Relaxed crystal structures

PtSnTe (Pca21), relaxed in PBE:
{"group": "Pca2_1", "cell": {"a": 6.591, "b": 6.607, "c": 6.577}, "sites": [["Pt", "4a", 1.0036, 0.2465, 0], ["Sn", "4a", 0.6294, 0.8812, 0.6305], ["Te", "4a", 0.3746, 0.628, 0.3763]]}

PtSnSb2 (Immm), relaxed in PBE:
{"group": "Immm", "cell": {"a": 9.653, "b": 9.477, "c": 9.441}, "sites": [["Pt", "8k", 0.25, 0.25, 0.25], ["Sn", "8l", 0, 0.3431, 0.1517], ["Sb", "8m", 0.1541, 0, 0.3401], ["Sb", "8n", 0.343, 0.1541, 0]]}

Pt4Sn7Sb6 (R3), relaxed in PBE:
{"group": "R3", "cell": {"a": 13.554, "c": 8.226}, "sites": [["Pt", "3a", 0, 0, 0.5], ["Pt", "9b", 0.5002, 0, 0.5153], ["Sn", "3a", 0, 0, 0.1385], ["Sn", "9b", 0.1787, -0.011, 0.3641], ["Sn", "9b", -0.1645, 0.0069, -0.3218], ["Sb", "9b", 0.0636, -0.2143, 0.1429], ["Sb", "9b", -0.0598, 0.2074, -0.1067]]}

PtSnTe (P213), relaxed in PBE:
{"group": "P2_13", "cell": {"a": 6.592}, "sites": [["Pt", "4a", 0.0025, 0.0025, 0.0025], ["Sn", "4a", 0.6268, 0.6268, 0.6268], ["Te", "4a", 0.3725, 0.3725, 0.3725]]}

PtSnSe (Pmn21), relaxed in PBE:
{"group": "Pmn2_1", "cell": {"a": 4, "b": 5.275, "c": 6.348}, "sites": [["Pt", "2a", 0, 0.7397, 0], ["Sn", "2a", 0, 0.9642, 0.3714], ["Se", "2a", 0, 0.5492, 0.6269]]}

PtSnS (Pmn21), relaxed in PBE:
{"group": "Pmn2_1", "cell": {"a": 3.91, "b": 6.212, "c": 5.086}, "sites": [["Pt", "2a", 0, 0.7322, 0], ["Sn", "2a", 0, 0.1281, 0.1943], ["S", "2a", 0, 0.3786, 0.7956]]}

Mg2PtSn (F-43m), relaxed in PBE:
{"group": "F-43m", "cell": {"a": 6.71}, "sites": [["Sn", "4a", 0, 0, 0], ["Mg", "4b", 0.5, 0.5, 0.5], ["Pt", "4c", 0.25, 0.25, 0.25], ["Mg", "4d", 0.75, 0.75, 0.75]]}
